Relaxed structures: P6/mmm LaCu2(10-11) on Fm-3m ScB12(100)

5 cells of LaCu2(10-11) on 4 of ScB12(100), with [10-1-2] along [011]; the film is strained by −2.1% and −2.3% in the plane and +3.5% along its normal. The learned potential PET-MAD placed the film on the substrate, for up to three pairs of terminations. DFT then relaxed up to 6 Å on each side of the interface, with the rest of the substrate held and the rest of the film rigid, and the same atoms of each slab alone.

The interface (144 B, 50 Cu, 25 La and 12 Sc atoms), relaxed in r2SCAN+rVV10:
231
Lattice="-10.4628 0 0 -5.2314 -10.4628 0 0 0 35.84" pbc="T T F"
B -11.999 -10.176 6.581
B -6.767 -10.176 6.581
B -10.749 -8.928 6.577
B -5.518 -8.928 6.577
B -11.999 -4.945 6.581
B -6.767 -4.945 6.581
B -10.749 -3.696 6.577
B -5.518 -3.696 6.577
B -13.631 -10.383 6.837
B -8.399 -10.383 6.837
B -10.542 -7.296 6.84
B -5.311 -7.296 6.84
B -8.399 -5.152 6.837
B -3.168 -5.152 6.837
B -10.542 -2.064 6.84
B -5.311 -2.064 6.84
Sc -13.014 -7.911 6.951
Sc -7.783 -7.911 6.951
Sc -7.783 -2.68 6.951
Sc -2.551 -2.68 6.951
B -9.462 -6.234 7.676
B -4.23 -6.234 7.676
B -9.462 -1.003 7.676
B -4.23 -1.003 7.676
B -14.767 -9.554 7.786
B -9.536 -9.554 7.786
B -11.369 -6.158 7.791
B -6.137 -6.158 7.791
B -9.536 -4.322 7.786
B -4.304 -4.322 7.786
B -6.137 -0.926 7.791
B -0.906 -0.926 7.791
B -11.273 -9.65 8.065
B -6.041 -9.65 8.065
B -11.273 -4.418 8.065
B -6.041 -4.418 8.065
B -13.94 -6.985 9.028
B -8.708 -6.985 9.028
B -8.708 -1.754 9.028
B -3.477 -1.754 9.028
B -13.932 -8.754 9.082
B -8.701 -8.754 9.082
B -12.171 -6.993 9.084
B -6.94 -6.993 9.084
B -8.701 -3.523 9.082
B -3.47 -3.523 9.082
B -6.94 -1.761 9.084
B -1.708 -1.761 9.084
B -12.143 -8.783 9.236
B -6.911 -8.783 9.236
B -12.143 -3.551 9.236
B -6.911 -3.551 9.236
B -9.586 -7.814 10.334
B -4.354 -7.814 10.334
B -13.113 -6.108 10.336
B -7.881 -6.108 10.336
B -9.586 -2.582 10.334
B -4.354 -2.582 10.334
B -7.881 -0.877 10.336
B -2.65 -0.877 10.336
B -13.14 -9.65 10.373
B -7.909 -9.65 10.373
B -11.276 -7.787 10.373
B -6.045 -7.787 10.373
Sc -10.457 -5.241 10.36
Sc -5.226 -5.241 10.36
B -7.909 -4.419 10.373
B -2.677 -4.419 10.373
B -11.276 -2.556 10.373
B -6.045 -2.556 10.373
Sc -10.457 -0.009 10.36
Sc -5.226 -0.009 10.36
B -13.964 -8.733 11.605
B -12.193 -8.733 11.605
B -8.733 -8.733 11.605
B -6.961 -8.733 11.605
B -12.192 -6.961 11.605
B -8.733 -6.961 11.605
B -6.961 -6.961 11.605
B -3.502 -6.961 11.605
B -12.193 -3.502 11.605
B -8.733 -3.502 11.605
B -6.961 -3.502 11.605
B -3.502 -3.502 11.605
B -8.733 -1.73 11.605
B -6.961 -1.73 11.605
B -3.502 -1.73 11.605
B -1.73 -1.73 11.605
B -6.085 -6.058 12.745
B -11.375 -9.551 12.819
B -9.604 -9.588 12.797
B -6.13 -9.564 12.775
B -14.813 -9.538 12.843
B -11.328 -6.088 12.784
B -9.551 -6.148 12.819
B -9.582 -4.369 12.788
B -4.378 -4.357 12.822
B -11.367 -4.325 12.812
B -9.559 -0.874 12.789
B -4.303 -0.918 12.85
B -0.884 -0.861 12.802
B -6.082 -0.848 12.772
B -4.32 -6.154 12.85
B -6.163 -4.306 12.856
Sc -13.055 -7.809 13.921
Sc -7.874 -7.828 13.906
Sc -2.59 -2.615 13.914
Sc -7.883 -2.548 13.879
B -10.469 -3.454 14.026
B -10.416 -1.771 14.012
B -8.653 -0.023 14.027
B -12.2 -10.449 14.084
B -6.982 -10.361 14.066
B -10.528 -8.691 14.067
B -5.383 -8.678 14.054
B -10.454 -6.999 14.061
B -5.324 -6.978 14.074
B -8.661 -5.296 14.058
B -6.959 -5.258 14.12
B -3.454 -5.265 14.082
B -12.224 -5.215 14.076
B -5.311 -3.455 14.1
B -5.232 -1.763 14.073
B -3.447 -0.003 14.073
B -14.671 -9.387 15.129
B -9.456 -9.41 15.233
B -9.41 -4.222 15.191
B -0.972 -1.001 15.177
B -11.451 -6.245 15.283
B -4.209 -4.179 15.259
B -6.226 -1.052 15.307
B -6.232 -6.265 15.387
B -9.752 -5.928 15.441
B -11.124 -4.516 15.42
B -9.724 -0.679 15.355
B -11.143 -9.807 15.535
B -5.889 -9.77 15.481
B -4.539 -5.908 15.485
B -4.558 -0.643 15.494
B -5.898 -4.574 15.627
B -13.752 -8.415 16.224
B -8.403 -3.309 16.235
B -8.426 -8.504 16.26
B -3.215 -3.168 16.294
B -7.112 -2.101 16.342
B -1.915 -1.92 16.264
B -8.771 -1.677 16.312
B -7.216 -7.282 16.428
B -12.343 -7.247 16.39
B -3.555 -1.58 16.45
B -12.177 -8.919 16.546
B -8.881 -6.899 16.521
B -3.489 -6.775 16.497
B -11.998 -3.528 16.506
B -6.799 -8.907 16.708
B -6.882 -3.739 16.824
Cu -2.791 -4.958 17.332
Cu -2.656 -0.112 17.477
La -10.08 -4.637 18.007
La -10.175 -0.202 18.03
La -5.349 -6.371 18.215
Cu -8.181 -2.338 18.168
La -10.231 -8.853 18.304
Cu -13.424 -8.622 18.251
Cu -8.207 -6.66 18.421
Cu -1.831 -2.509 18.361
La -5.064 -2.426 18.411
Cu -12.39 -6.581 18.832
Cu -7.074 -8.755 18.858
Cu -7.253 -4.401 19.003
Cu -7.243 -0.267 19.006
Cu -10.507 -2.418 20.213
Cu -5.184 -8.653 20.441
Cu -10.453 -6.592 20.405
Cu -5.401 -4.471 20.74
Cu -5.395 -0.317 20.708
La -2.248 -4.484 21.003
La -2.256 -0.364 20.994
La -12.702 -8.611 21.209
La -7.594 -2.353 21.188
La -7.48 -6.607 21.284
Cu -9.692 -4.463 21.438
Cu -9.659 -8.678 21.532
Cu -4.444 -6.571 21.52
Cu -9.725 -0.325 21.455
Cu -4.486 -2.394 21.602
Cu -8.033 -8.657 23.387
Cu -13.264 -6.565 23.387
Cu -8.033 -4.472 23.387
Cu -2.802 -2.38 23.387
Cu -8.033 -0.287 23.387
La -4.991 -8.657 23.863
La -10.223 -6.564 23.863
La -4.991 -4.472 23.863
La -10.223 -2.379 23.863
La -4.991 -0.286 23.863
Cu -12.416 -8.658 24.336
Cu -7.185 -6.566 24.336
Cu -12.416 -4.473 24.336
Cu -7.185 -2.38 24.336
Cu -1.954 -0.288 24.336
Cu -10.811 -8.657 26.267
Cu -5.58 -6.565 26.267
Cu -10.811 -4.472 26.267
Cu -5.58 -2.38 26.267
Cu -0.348 -0.287 26.267
La -7.77 -8.662 26.45
La -13.002 -6.57 26.45
La -7.77 -4.477 26.45
La -2.539 -2.385 26.45
La -7.77 -0.292 26.45
Cu -4.78 -8.657 27.337
Cu -10.011 -6.565 27.337
Cu -4.78 -4.472 27.337
Cu -10.011 -2.38 27.337
Cu -4.78 -0.287 27.337
Cu -13.094 -8.656 28.699
Cu -7.862 -6.564 28.699
Cu -2.631 -4.471 28.699
Cu -7.862 -2.379 28.699
Cu -2.631 -0.286 28.699
Cu -6.786 -8.658 29.18
Cu -12.017 -6.565 29.18
Cu -6.786 -4.473 29.18
Cu -1.555 -2.38 29.18
Cu -6.786 -0.287 29.18
La -9.974 -8.656 29.429
La -4.743 -6.564 29.429
La -9.974 -4.471 29.429
La -4.743 -2.378 29.429
La -9.974 -0.286 29.429

The slab of Fm-3m ScB12(100) alone (144 B and 12 Sc atoms), relaxed in r2SCAN+rVV10:
156
Lattice="-10.4628 0 0 -5.2314 -10.4628 0 0 0 23.04" pbc="T T F"
B -11.999 -10.176 6.626
B -6.767 -10.176 6.626
B -10.749 -8.928 6.623
B -5.518 -8.928 6.623
B -11.999 -4.945 6.626
B -6.767 -4.945 6.626
B -10.749 -3.696 6.623
B -5.518 -3.696 6.623
B -13.631 -10.383 6.883
B -8.399 -10.383 6.883
B -10.542 -7.296 6.886
B -5.311 -7.296 6.886
B -8.399 -5.152 6.883
B -3.168 -5.152 6.883
B -10.542 -2.064 6.886
B -5.311 -2.064 6.886
Sc -13.014 -7.911 6.997
Sc -7.783 -7.911 6.997
Sc -7.783 -2.68 6.997
Sc -2.551 -2.68 6.997
B -9.462 -6.234 7.721
B -4.23 -6.234 7.721
B -9.462 -1.003 7.721
B -4.23 -1.003 7.721
B -14.767 -9.554 7.832
B -9.536 -9.554 7.832
B -11.369 -6.158 7.837
B -6.137 -6.158 7.837
B -9.536 -4.322 7.832
B -4.304 -4.322 7.832
B -6.137 -0.926 7.837
B -0.906 -0.926 7.837
B -11.273 -9.65 8.111
B -6.041 -9.65 8.111
B -11.273 -4.418 8.111
B -6.041 -4.418 8.111
B -13.932 -8.754 9.127
B -8.701 -8.754 9.127
B -13.94 -6.985 9.074
B -12.171 -6.993 9.129
B -8.708 -6.985 9.074
B -6.94 -6.993 9.129
B -8.701 -3.523 9.127
B -3.47 -3.523 9.127
B -8.708 -1.754 9.074
B -6.94 -1.761 9.129
B -3.477 -1.754 9.074
B -1.708 -1.761 9.129
B -12.143 -8.783 9.282
B -6.911 -8.783 9.282
B -12.143 -3.551 9.282
B -6.911 -3.551 9.282
B -13.14 -9.65 10.419
B -7.909 -9.65 10.419
B -11.276 -7.787 10.419
B -9.586 -7.814 10.38
B -6.045 -7.787 10.419
B -4.354 -7.814 10.38
B -13.113 -6.108 10.381
B -7.881 -6.108 10.381
Sc -10.457 -5.241 10.406
Sc -5.226 -5.241 10.406
B -7.909 -4.419 10.419
B -2.677 -4.419 10.419
B -11.276 -2.556 10.419
B -9.586 -2.582 10.38
B -6.045 -2.556 10.419
B -4.354 -2.582 10.38
B -7.881 -0.877 10.381
B -2.65 -0.877 10.381
Sc -10.457 -0.009 10.406
Sc -5.226 -0.009 10.406
B -13.964 -8.733 11.651
B -12.193 -8.733 11.651
B -8.733 -8.733 11.651
B -6.961 -8.733 11.651
B -12.192 -6.961 11.651
B -8.733 -6.961 11.651
B -6.961 -6.961 11.651
B -3.502 -6.961 11.651
B -12.193 -3.502 11.651
B -8.733 -3.502 11.651
B -6.961 -3.502 11.651
B -3.502 -3.502 11.651
B -8.733 -1.73 11.651
B -6.961 -1.73 11.651
B -3.502 -1.73 11.651
B -1.73 -1.73 11.651
B -11.298 -6.056 12.777
B -6.07 -6.059 12.781
B -6.071 -0.827 12.782
B -0.838 -0.826 12.782
B -14.798 -9.552 12.911
B -11.366 -9.542 12.875
B -9.566 -9.549 12.916
B -6.134 -9.54 12.878
B -9.543 -6.131 12.889
B -4.315 -6.129 12.884
B -11.367 -4.308 12.882
B -9.566 -4.323 12.912
B -6.132 -4.31 12.878
B -4.33 -4.32 12.919
B -9.544 -0.896 12.887
B -4.314 -0.896 12.887
Sc -7.819 -7.797 13.85
Sc -13.054 -7.798 13.852
Sc -7.82 -2.561 13.851
Sc -2.592 -2.56 13.851
B -10.568 -8.63 14.118
B -5.328 -8.631 14.119
B -8.637 -5.311 14.116
B -3.407 -5.322 14.116
B -10.557 -3.397 14.116
B -5.329 -3.398 14.117
B -10.551 -1.684 14.149
B -5.326 -1.684 14.15
B -8.641 -0.075 14.117
B -6.927 -0.073 14.149
B -3.409 -0.075 14.118
B -1.694 -0.074 14.15
B -10.567 -6.915 14.15
B -5.324 -6.916 14.15
B -12.155 -5.325 14.15
B -6.924 -5.311 14.15
B -14.604 -9.358 15.204
B -9.375 -9.355 15.199
B -9.37 -4.128 15.198
B -4.136 -4.131 15.192
B -11.066 -9.742 15.526
B -5.832 -9.742 15.528
B -11.426 -6.188 15.507
B -6.196 -6.187 15.5
B -9.752 -5.819 15.524
B -4.522 -5.82 15.528
B -11.063 -4.51 15.521
B -5.828 -4.511 15.524
B -6.2 -0.955 15.495
B -0.965 -0.957 15.493
B -9.754 -0.586 15.525
B -4.525 -0.585 15.524
B -13.594 -8.345 16.191
B -8.361 -8.345 16.183
B -8.358 -3.114 16.182
B -3.131 -3.112 16.179
B -11.988 -8.709 16.327
B -6.756 -8.71 16.327
B -8.719 -6.739 16.327
B -3.492 -6.741 16.334
B -11.986 -3.474 16.316
B -6.749 -3.474 16.323
B -8.721 -1.508 16.328
B -3.495 -1.509 16.326
B -12.437 -7.191 16.521
B -7.203 -7.191 16.518
B -7.204 -1.957 16.518
B -1.976 -1.956 16.511

The strained slab of P6/mmm LaCu2(10-11) alone (50 Cu and 25 La atoms), relaxed in r2SCAN+rVV10:
75
Lattice="-10.4628 0 0 -5.2314 -10.4628 0 0 0 25.6" pbc="T T F"
La -10.481 -8.727 7.193
La -5.25 -6.634 7.19
La -10.482 -4.543 7.192
La -5.251 -2.45 7.192
La -10.482 -0.358 7.191
Cu -13.67 -8.726 7.432
Cu -8.436 -6.633 7.427
Cu -3.207 -4.541 7.431
Cu -8.44 -2.448 7.432
Cu -3.207 -0.356 7.431
Cu -7.363 -8.73 7.911
Cu -12.597 -6.637 7.914
Cu -7.366 -4.544 7.915
Cu -2.134 -2.453 7.916
Cu -7.365 -0.359 7.914
Cu -5.244 -8.725 9.318
Cu -10.477 -6.632 9.321
Cu -5.245 -4.54 9.32
Cu -10.476 -2.447 9.319
Cu -5.244 -0.355 9.32
La -12.715 -8.716 10.175
La -7.485 -6.624 10.173
La -12.715 -4.531 10.175
La -7.484 -2.437 10.175
La -2.252 -0.345 10.174
Cu -9.674 -8.723 10.385
Cu -4.442 -6.631 10.383
Cu -9.673 -4.538 10.383
Cu -4.441 -2.445 10.383
Cu -9.673 -0.352 10.383
Cu -8.05 -8.717 12.32
Cu -13.282 -6.625 12.32
Cu -8.05 -4.532 12.32
Cu -2.819 -2.439 12.32
Cu -8.05 -0.347 12.32
La -5.009 -8.717 12.796
La -10.24 -6.624 12.796
La -5.009 -4.532 12.796
La -10.24 -2.439 12.796
La -5.009 -0.346 12.796
Cu -12.434 -8.718 13.268
Cu -7.202 -6.625 13.268
Cu -12.434 -4.533 13.268
Cu -7.202 -2.44 13.268
Cu -1.971 -0.348 13.268
Cu -10.829 -8.717 15.199
Cu -5.597 -6.625 15.199
Cu -10.829 -4.532 15.199
Cu -5.597 -2.439 15.199
Cu -0.366 -0.347 15.199
La -7.787 -8.722 15.383
La -13.019 -6.63 15.383
La -7.787 -4.537 15.383
La -2.556 -2.445 15.383
La -7.787 -0.352 15.383
Cu -4.797 -8.717 16.27
Cu -10.029 -6.625 16.27
Cu -4.797 -4.532 16.27
Cu -10.029 -2.439 16.27
Cu -4.797 -0.347 16.27
Cu -13.111 -8.716 17.632
Cu -7.88 -6.624 17.632
Cu -2.648 -4.531 17.632
Cu -7.88 -2.439 17.632
Cu -2.648 -0.346 17.632
Cu -6.803 -8.718 18.113
Cu -12.035 -6.625 18.113
Cu -6.803 -4.532 18.113
Cu -1.572 -2.44 18.113
Cu -6.803 -0.347 18.113
La -9.992 -8.716 18.362
La -4.76 -6.624 18.362
La -9.992 -4.531 18.362
La -4.76 -2.438 18.362
La -9.992 -0.346 18.362

The interface (144 B, 50 Cu, 25 La and 12 Sc atoms), relaxed in r2SCAN+rVV10:
231
Lattice="-10.4628 0 0 -5.2314 -10.4628 0 0 0 36" pbc="T T F"
B -14.691 -9.472 6.579
B -9.46 -9.472 6.579
B -11.453 -6.233 6.575
B -6.221 -6.233 6.575
B -9.878 -5.816 6.647
B -4.647 -5.816 6.647
B -9.46 -4.24 6.579
B -4.228 -4.24 6.579
B -6.221 -1.002 6.575
B -0.99 -1.002 6.575
B -9.878 -0.585 6.647
B -4.647 -0.585 6.647
B -11.046 -9.883 6.673
B -5.814 -9.883 6.673
B -11.046 -4.652 6.673
B -5.814 -4.652 6.673
B -13.719 -8.496 7.403
B -8.488 -8.496 7.403
B -12.429 -7.203 7.402
B -7.198 -7.203 7.402
B -8.488 -3.265 7.403
B -3.256 -3.265 7.403
B -7.198 -1.972 7.402
B -1.966 -1.972 7.402
B -8.872 -6.823 7.617
B -3.641 -6.823 7.617
B -8.872 -1.591 7.617
B -3.641 -1.591 7.617
B -12.044 -8.88 7.653
B -6.812 -8.88 7.653
B -12.044 -3.648 7.653
B -6.812 -3.648 7.653
B -13.133 -9.617 8.82
B -7.901 -9.617 8.82
B -9.605 -7.88 8.818
B -4.374 -7.88 8.818
B -11.307 -7.796 8.82
B -6.076 -7.796 8.82
B -13.05 -6.086 8.819
B -7.819 -6.086 8.819
B -7.901 -4.385 8.82
B -2.67 -4.385 8.82
B -11.307 -2.565 8.82
B -9.605 -2.648 8.818
B -6.076 -2.565 8.82
B -4.374 -2.648 8.818
B -7.819 -0.855 8.819
B -2.588 -0.855 8.819
Sc -10.46 -5.241 9.05
Sc -5.229 -5.241 9.05
Sc -10.46 -0.009 9.05
Sc -5.228 -0.009 9.05
B -13.98 -8.749 10.078
B -12.204 -8.72 10.074
B -8.748 -8.749 10.078
B -6.973 -8.72 10.074
B -13.942 -6.983 10.095
B -8.71 -6.983 10.095
B -12.176 -6.944 10.077
B -6.944 -6.944 10.077
B -12.204 -3.489 10.074
B -8.748 -3.518 10.078
B -6.973 -3.489 10.074
B -3.517 -3.518 10.078
B -8.71 -1.751 10.095
B -3.479 -1.751 10.095
B -6.944 -1.713 10.077
B -1.713 -1.713 10.077
B -14.808 -9.577 11.288
B -11.349 -9.577 11.288
B -9.577 -9.577 11.288
B -6.117 -9.577 11.288
B -11.349 -6.117 11.288
B -9.577 -6.117 11.288
B -6.117 -6.117 11.288
B -4.345 -6.117 11.288
B -11.349 -4.345 11.288
B -9.577 -4.345 11.288
B -6.117 -4.345 11.288
B -4.345 -4.345 11.288
B -9.577 -0.886 11.288
B -6.117 -0.886 11.288
B -4.345 -0.886 11.288
B -0.886 -0.886 11.288
B -5.286 -8.655 12.534
Sc -13.061 -7.849 12.512
Sc -7.842 -7.837 12.477
B -10.461 -7.047 12.513
B -12.251 -5.254 12.528
B -8.648 -5.255 12.505
B -10.475 -3.446 12.508
Sc -2.574 -2.65 12.542
B -10.485 -1.761 12.534
B -5.268 -1.793 12.529
B -8.661 -0.003 12.512
B -12.207 -10.408 12.566
B -6.997 -10.407 12.553
B -8.688 -10.346 12.553
B -10.46 -8.734 12.591
B -5.264 -6.961 12.612
B -6.959 -5.287 12.589
B -3.48 -5.294 12.589
B -5.255 -3.482 12.568
Sc -7.853 -2.608 12.586
B -14.779 -9.523 13.709
B -9.519 -6.183 13.708
B -11.346 -4.354 13.729
B -9.563 -4.376 13.704
B -9.559 -0.86 13.744
B -4.28 -0.928 13.68
B -6.133 -9.518 13.82
B -11.335 -6.157 13.751
B -4.348 -4.371 13.829
B -6.095 -0.878 13.794
B -0.866 -0.842 13.798
B -11.346 -9.582 13.913
B -9.6 -9.607 13.927
B -4.332 -6.145 13.946
B -6.135 -4.34 13.853
B -6.094 -6.097 13.988
B -3.366 -1.809 14.775
B -13.868 -8.709 14.896
B -8.632 -7.008 14.924
B -8.743 -3.494 14.885
B -8.752 -1.755 14.917
B -12.161 -7.002 15.001
B -12.125 -3.489 14.954
B -6.936 -1.671 15.048
B -1.634 -1.716 15.045
B -3.495 -3.561 15.053
B -6.931 -3.514 15.118
B -6.954 -8.757 15.151
B -12.126 -8.805 15.252
B -8.843 -8.767 15.314
B -3.534 -6.934 15.301
B -6.892 -6.89 15.359
Sc -10.517 -5.174 15.854
Sc -0.062 -0.042 15.914
Sc -5.269 -0.126 16.015
Sc -5.234 -5.042 16.058
B -5.907 -2.521 16.126
B -4.211 -2.355 16.107
B -7.861 -9.834 16.225
B -2.457 -4.373 16.188
B -2.869 -1.105 16.249
B -13.415 -9.617 16.317
B -4.234 -8.316 16.29
B -9.556 -7.356 16.309
B -12.776 -6.123 16.332
B -8.179 -4.255 16.28
B -11.258 -2.695 16.283
B -9.387 -2.702 16.333
B -8.068 -0.965 16.266
B -11.309 -7.517 16.427
B -8.248 -6.087 16.373
B -5.947 -8.047 16.473
Cu -7.333 -2.651 17.672
Cu -12.096 -8.959 17.761
Cu -6.853 -6.722 17.774
Cu -1.883 -0.5 17.976
Cu -12.326 -4.733 18.072
Cu -11.282 -2.62 18.513
Cu -6.127 -8.871 18.638
La -3.912 -6.91 18.648
Cu -11.393 -6.841 18.645
La -9.108 -8.783 18.687
La -3.998 -2.635 18.708
La -9.083 -4.796 18.848
La -9.074 -0.5 18.82
Cu -6.144 -4.638 18.897
Cu -6.153 -0.594 18.874
Cu -4.714 -8.892 20.834
Cu -9.973 -6.829 20.849
Cu -9.942 -2.629 20.794
Cu -4.64 -0.525 20.847
Cu -4.649 -4.735 20.881
La -12.03 -8.915 21.211
La -6.802 -6.812 21.214
La -12.056 -4.711 21.235
La -1.57 -0.536 21.205
La -6.831 -2.623 21.31
Cu -9.004 -8.892 21.805
Cu -3.781 -6.829 21.815
Cu -9.04 -4.727 21.847
Cu -3.785 -2.617 21.824
Cu -9.03 -0.528 21.837
Cu -7.232 -8.896 23.551
Cu -12.464 -6.804 23.551
Cu -7.232 -4.711 23.551
Cu -2.001 -2.619 23.551
Cu -7.232 -0.526 23.551
La -14.653 -8.896 24.026
La -9.422 -6.803 24.026
La -4.191 -4.711 24.026
La -9.422 -2.618 24.026
La -4.191 -0.526 24.026
Cu -11.616 -8.897 24.5
Cu -6.384 -6.805 24.5
Cu -11.616 -4.712 24.5
Cu -6.384 -2.62 24.5
Cu -1.153 -0.527 24.5
Cu -10.011 -8.896 26.43
Cu -4.779 -6.804 26.43
Cu -10.011 -4.711 26.43
Cu -4.779 -2.619 26.43
Cu -10.011 -0.526 26.43
La -6.969 -8.902 26.614
La -12.201 -6.809 26.614
La -6.969 -4.716 26.614
La -1.738 -2.624 26.614
La -6.969 -0.531 26.614
Cu -14.442 -8.896 27.5
Cu -9.211 -6.804 27.5
Cu -3.979 -4.711 27.5
Cu -9.211 -2.619 27.5
Cu -3.979 -0.526 27.5
Cu -12.293 -8.896 28.863
Cu -7.062 -6.803 28.863
Cu -12.293 -4.71 28.863
Cu -7.062 -2.618 28.863
Cu -1.83 -0.525 28.863
Cu -5.985 -8.897 29.344
Cu -11.217 -6.804 29.344
Cu -5.985 -4.712 29.344
Cu -11.217 -2.619 29.344
Cu -5.985 -0.526 29.344
La -9.174 -8.895 29.593
La -3.942 -6.803 29.593
La -9.174 -4.71 29.593
La -3.942 -2.618 29.593
La -9.174 -0.525 29.593
